Relaxed surfaces of Mg2Ge2As3P (C2)

Miller indices refer to the conventional cell with roughly a = 12.5 Å, b = 6.0 Å, c = 5.9 Å, beta = 117.8°. A slab's termination, or an adsorbate's site, needn't be the most stable one. Unless it was free, the lattice is the bulk crystal's, which may come from another functional.

A (11-1) slab (9 As, 6 Ge, 6 Mg and 3 P atoms), relaxed in r2SCAN with the first 8 atoms held:
24
Lattice="6.8781 0 0 -1.8361 6.6687 0 0 0 25.0048" pbc="T T F"
As -0.405 4.105 11.34
Ge 4.164 3.352 11.402
Mg 1.621 0.035 11.504
As 4.07 0.924 11.534
As 3.141 4.265 13.417
Ge 5.116 0.027 13.535
Mg 0.719 3.263 13.534
P 0.469 0.733 13.665
As 4.126 0.684 6.835
As -0.028 4.218 7.217
Mg 4.437 3.143 7.658
Ge 0.314 6.574 7.7
As 0.599 0.915 9.217
Mg 3.177 6.62 9.245
Ge 0.789 3.354 9.335
P 3.015 4.086 9.51
As 3.901 0.77 15.495
Ge -0.242 6.667 15.597
Mg 4.023 3.356 15.75
As -0.384 4.228 15.76
Ge 1.176 3.236 17.277
Mg 3.459 6.405 17.402
As 0.833 0.865 17.743
P 3.083 3.992 18.056

A (30-1) slab (18 As, 12 Ge, 12 Mg and 6 P atoms), relaxed in r2SCAN:
48
Lattice="5.9322 0 0 0 16.1664 0 0 0 24.5032" pbc="T T F"
As 4.408 12.331 6.828
P 4.714 8.037 7.033
As 4.138 16.123 7.005
As 4.51 3.784 7.255
Mg 3.261 6.101 7.596
Mg 3.339 10.027 7.596
Ge 3.219 14.038 7.78
Ge 3.14 1.934 7.877
Ge 5.696 7.94 9.071
Mg 5.784 12.029 9.092
Mg 5.835 15.909 9.094
As 1.227 5.955 9.238
As 1.283 1.939 9.306
Ge 5.813 3.956 9.317
As 1.309 9.849 9.267
P 1.522 13.98 9.339
As 4.33 7.902 11.12
Ge 2.78 9.779 11.233
As 4.153 11.81 11.18
As 4.32 15.744 11.249
P 4.519 3.772 11.269
Mg 2.872 5.734 11.289
Ge 2.803 13.836 11.308
Mg 2.926 1.787 11.38
Mg 5.892 11.648 13.123
Mg 5.838 7.701 13.214
P 1.552 9.663 13.234
Ge 5.769 15.765 13.195
As 1.187 1.624 13.323
Ge 5.746 3.655 13.27
As 1.354 13.857 13.254
As 1.364 5.532 13.383
As 4.275 3.585 15.236
Ge 2.847 9.478 15.186
As 4.249 11.496 15.198
P 4.488 15.62 15.165
As 4.193 7.479 15.265
Mg 2.818 1.405 15.412
Ge 2.73 5.494 15.432
Mg 2.869 13.692 15.409
Ge 0.174 11.5 16.626
Ge 0.252 15.562 16.723
Mg 0.373 3.407 16.907
Mg 0.294 7.334 16.907
As 1.544 9.651 17.248
P 1.748 5.397 17.47
As 1.172 13.478 17.498
As 1.442 1.104 17.675

A (11-1) slab (9 As, 6 Ge, 6 Mg and 3 P atoms), relaxed in r2SCAN with the first 8 atoms held:
24
Lattice="6.8781 0 0 -1.8361 6.6687 0 0 0 24.9762" pbc="T T F"
As 0.657 0.939 11.34
Ge 0.796 3.37 11.458
Mg 3.278 6.606 11.456
P 3.027 4.076 11.588
As -0.405 4.105 13.442
Ge 4.164 3.352 13.505
Mg 1.621 0.035 13.606
As 4.07 0.924 13.636
As 3.379 4.164 6.874
P 0.629 0.58 7.321
Mg 1.077 3.115 7.59
Ge 3.585 6.297 7.713
As 3.995 0.838 9.213
Ge 1.693 0.025 9.311
Mg 4.137 3.471 9.345
As -0.264 4.268 9.478
As 3.11 4.283 15.476
Ge 5.124 0.039 15.66
Mg 0.673 3.36 15.745
P 0.48 0.788 15.812
Ge 0.01 6.278 17.237
Mg 4.417 3.174 17.397
As 4.022 0.564 17.767
As -0.178 4.175 18.145

A (31-1) slab (12 As, 8 Ge, 8 Mg and 4 P atoms), relaxed in r2SCAN with the first 16 atoms held:
32
Lattice="6.9168 0 0 -0.0032 8.3602 0 0 0 25.2425" pbc="T T F"
Ge 3.034 1.094 10.476
Ge 6.493 3.226 10.53
Mg 2.949 5.275 10.539
Mg 6.514 7.305 10.545
As 0.728 1.205 11.255
As 4.177 3.088 11.264
As 4.059 7.461 11.42
P 0.576 5.135 11.451
Ge 0.487 5.244 13.791
Ge 3.946 7.376 13.845
Mg 0.405 1.065 13.855
Mg 3.97 3.094 13.861
As 5.098 5.354 14.571
As 1.63 7.238 14.58
As 1.515 3.25 14.735
P 4.948 0.925 14.767
Ge 5.605 5.334 6.923
Ge 2.165 7.415 6.964
Mg 2.185 3.237 7.706
Mg 5.546 1.025 7.753
As 3.364 5.482 7.955
As 6.829 7.213 7.964
As 6.57 3.364 8.097
P 3.089 0.929 8.153
P 2.074 3.828 16.946
As 5.558 6.156 16.931
Ge 4.671 0.176 16.994
Mg 1.325 6.391 17.026
Ge 1.117 1.752 17.399
Mg 4.579 3.744 17.414
As 2.56 0.056 18.265
As 5.879 1.694 18.469

A (101) slab (18 As, 12 Ge, 12 Mg and 6 P atoms), relaxed in r2SCAN:
48
Lattice="5.9322 0 0 0 16.0335 0 0 0 24.5833" pbc="T T F"
As 4.327 0.04 6.847
As 4.039 4.401 6.928
P 4.694 12.336 7.083
As 4.289 8.571 7.262
Mg 5.466 2.349 7.538
Mg 5.624 6.3 7.66
Ge 5.554 14.372 7.756
Ge 5.622 10.439 7.919
Ge 3.041 4.493 9.088
Mg 3.041 12.486 9.075
Mg 3.103 0.442 9.183
As 1.536 2.548 9.245
P 1.668 6.422 9.271
Ge 2.958 8.348 9.304
As 1.569 10.368 9.329
As 1.392 14.468 9.362
As 4.459 4.469 11.11
P 4.685 0.595 11.21
Ge 0.046 2.57 11.201
Mg 0.102 6.554 11.296
As 4.315 8.56 11.325
As 4.467 12.728 11.293
Ge 0.012 14.66 11.371
Mg 0.035 10.595 11.478
Mg 3.002 0.717 13.105
Ge 2.979 12.685 13.213
As 1.349 2.752 13.258
Mg 3.068 4.758 13.287
As 1.501 14.617 13.291
Ge 3.012 8.742 13.382
P 1.719 10.716 13.373
As 1.493 6.842 13.473
As 4.358 12.877 15.221
As 4.535 0.944 15.254
Ge 5.924 2.964 15.28
P 4.634 4.89 15.312
As 4.502 8.764 15.338
Mg 0.137 10.87 15.401
Ge 0.075 6.819 15.495
Mg 0.074 14.86 15.508
Ge 2.656 0.872 16.665
Ge 2.588 12.973 16.827
Mg 2.658 5.011 16.923
Mg 2.5 8.963 17.046
As 1.323 2.74 17.321
P 1.728 15.009 17.5
As 1.073 6.911 17.655
As 1.36 11.272 17.736

A (100) slab (18 As, 12 Ge, 12 Mg and 6 P atoms), relaxed in r2SCAN:
48
Lattice="5.9322 0 0 0 11.7815 0 0 0 30.7819" pbc="T T F"
As 0.981 10.965 7.037
As 4.904 9.502 7.078
Ge 2.921 10.24 8.495
Mg 0.272 1.062 8.653
Mg 5.743 7.642 8.675
Ge 2.096 5.014 8.907
P 1.656 2.929 9.772
As 4.173 0.059 9.895
As 4.207 5.826 9.865
P 1.723 8.773 9.916
Mg 0.025 10.281 11.136
Mg 5.903 4.352 11.2
Ge 2.919 1.578 11.279
Ge 2.966 7.397 11.295
As 1.44 0.176 12.609
As 1.455 6.02 12.627
As 4.466 8.735 12.647
As 4.403 2.873 12.701
Ge 5.877 1.467 14.033
Ge 5.917 7.371 14.039
Mg 2.993 10.391 14.019
Mg 2.972 4.525 14.112
P 4.622 0.019 15.379
As 1.281 2.991 15.391
P 4.622 5.963 15.402
As 1.346 8.882 15.391
Mg 2.972 1.457 16.67
Ge 5.877 4.514 16.749
Ge 5.917 10.392 16.743
Mg 2.993 7.372 16.763
As 4.403 3.108 18.081
As 4.466 9.028 18.135
As 1.44 5.805 18.173
As 1.455 11.743 18.155
Ge 2.919 4.404 19.503
Ge 2.966 10.366 19.487
Mg 5.903 1.63 19.582
Mg 0.025 7.482 19.646
As 4.207 0.156 20.917
As 4.173 5.923 20.887
P 1.723 8.99 20.866
P 1.656 3.052 21.01
Ge 2.096 0.967 21.875
Mg 0.272 4.919 22.129
Mg 5.743 10.121 22.107
Ge 2.921 7.523 22.287
As 0.981 6.798 23.745
As 4.904 8.261 23.704

A (210) slab (18 As, 12 Ge, 12 Mg and 6 P atoms), relaxed in r2SCAN with the first 16 atoms held:
48
Lattice="5.8908 0 0 0.0907 16.1606 0 0 0 24.6282" pbc="T T F"
As 5.891 7.464 11.188
Ge 4.414 1.493 11.293
As 5.732 3.539 11.292
Ge 4.377 5.556 11.268
As 0.159 11.618 11.294
Mg 4.495 13.707 11.296
Mg 4.387 9.607 11.362
P 5.936 15.803 11.426
As 2.9 1.562 13.202
As 3.059 5.715 13.308
Mg 1.504 7.805 13.31
Ge 1.514 11.751 13.307
As 2.832 13.797 13.306
Ge 1.477 15.814 13.282
Mg 1.396 3.704 13.376
P 2.945 9.9 13.44
As 0.106 3.051 6.907
As 0.46 7.238 6.993
As 5.861 15.331 7.009
P 0.173 11.542 7.346
Mg 4.892 9.268 7.614
Ge 4.828 1.265 7.728
Mg 4.789 5.3 7.659
Ge 4.805 13.37 7.865
Mg 1.455 3.463 9.181
Ge 1.424 7.367 9.166
As 2.892 13.387 9.215
As 3.032 1.344 9.31
As 2.85 9.38 9.254
Ge 1.493 11.37 9.265
Mg 1.43 15.541 9.273
P 2.926 5.539 9.399
As 5.87 11.814 15.233
Ge 4.428 5.923 15.318
As 5.747 7.94 15.346
As 0.12 16.003 15.284
Mg 4.337 1.884 15.403
P 5.769 3.972 15.422
Ge 4.289 9.931 15.41
Mg 4.364 13.954 15.455
Ge 1.707 3.926 16.736
Ge 1.933 16.017 16.843
Mg 1.842 8.104 17.03
Mg 1.898 12.082 17.008
As 3.082 5.773 17.364
As 2.751 1.962 17.592
As 3.383 10.076 17.61
P 3.032 14.304 17.625

A (310) slab (24 As, 16 Ge, 16 Mg and 8 P atoms), relaxed in r2SCAN with the first 26 atoms held:
64
Lattice="5.8908 0 0 0.0907 20.9075 0 0 0 26.7735" pbc="T T F"
P 2.945 6.429 11.156
P 5.936 16.883 11.156
Mg 1.504 4.348 11.432
Mg 4.495 14.801 11.432
As 3.059 2.297 11.833
As 0.159 12.75 11.833
Mg 1.396 0.336 12.286
Mg 4.387 10.79 12.286
As 5.891 8.654 12.528
As 2.991 19.108 12.528
Ge 4.377 6.798 12.975
Ge 1.477 17.251 12.975
As 5.732 4.823 13.387
As 2.832 15.277 13.387
Ge 4.414 2.815 13.782
Ge 1.514 13.269 13.782
P 5.845 1.025 14.269
P 2.945 11.478 14.269
Mg 1.504 9.397 14.545
Mg 4.495 19.851 14.545
As 3.059 7.346 14.946
As 0.159 17.8 14.946
Mg 1.396 5.386 15.399
Mg 4.387 15.84 15.399
As 2.9 3.25 15.641
As 5.891 13.704 15.641
As 2.113 5.893 7.425
P 2.935 1.732 7.942
P 0.163 11.902 8.031
Ge 1.659 3.648 8.254
As 3.397 18.204 8.423
Ge 5.208 14.019 8.472
As 0.459 7.378 8.583
Mg 4.976 9.759 8.624
Mg 1.961 20.366 8.629
Mg 4.24 5.913 9.076
As 2.973 14.114 9.299
Mg 1.698 16.447 9.277
As 5.61 3.738 9.539
Ge 4.327 1.717 9.849
Ge 1.573 12.167 9.84
As 2.902 10.128 10.226
As 5.804 20.668 10.229
Ge 4.406 18.643 10.556
Ge 1.508 8.156 10.677
Ge 4.373 11.918 16.084
Ge 1.298 1.42 16.201
As 2.814 20.324 16.544
As 5.789 9.963 16.554
Ge 4.487 7.9 16.934
Ge 1.466 18.338 16.915
P 2.693 16.388 17.27
Mg 4.632 3.74 17.536
P 5.843 6.036 17.463
Mg 1.324 14.293 17.757
Mg 1.918 10.388 18.199
As 3.346 12.713 18.197
Mg 4.807 20.696 18.179
Ge 2.083 6.055 18.302
As 0.34 1.885 18.353
Ge 4.529 16.429 18.557
As 3.065 8.208 18.874
As 5.938 18.377 18.948
As 5.002 14.196 19.347
